Relaxed surfaces of SmHfF7 (P21)

Miller indices refer to the conventional cell with roughly a = 6.1 Å, b = 5.7 Å, c = 8.3 Å, beta = 102.1°. A slab's termination, or an adsorbate's site, needn't be the most stable one. Unless it was free, the lattice is the bulk crystal's, which may come from another functional.

A (001) slab (28 F, 4 Hf and 4 Sm atoms), relaxed in r2SCAN+rVV10:
36
Lattice="5.6865 0 0 0 6.119 0 0 0 31.9567" pbc="T T F"
F 2.745 2.416 7.672
F 4.4 0.963 9.505
F 1.537 0.825 9.63
Hf 2.896 2.333 9.559
F 4.335 3.761 9.628
F 1.546 3.833 9.817
Sm 5.677 5.427 10.513
F 2.973 2.161 11.617
F 3.79 5.652 11.706
F 0.928 0.307 12.242
F 0.124 3.811 12.188
Sm 2.859 0.658 13.409
F 4.284 2.411 14.049
F 1.336 2.207 14.174
Hf 0.081 3.757 14.197
F 1.737 4.89 14.238
F 4.585 5.37 14.242
F 2.866 0.72 15.779
F 0.023 3.677 16.178
F 1.742 5.146 17.714
F 4.581 5.626 17.719
Hf 2.924 0.64 17.76
F 4.18 2.19 17.783
F 1.441 1.986 17.908
Sm 0.016 3.739 18.547
F 3.771 4.089 19.715
F 2.967 0.586 19.769
F 0.13 2.235 20.34
F 0.946 4.863 20.251
Sm 2.834 5.089 21.444
F 4.39 0.563 22.139
F 1.491 0.636 22.328
F 4.38 3.572 22.326
Hf 0.053 2.063 22.397
F 1.557 3.434 22.452
F 5.588 1.981 24.284
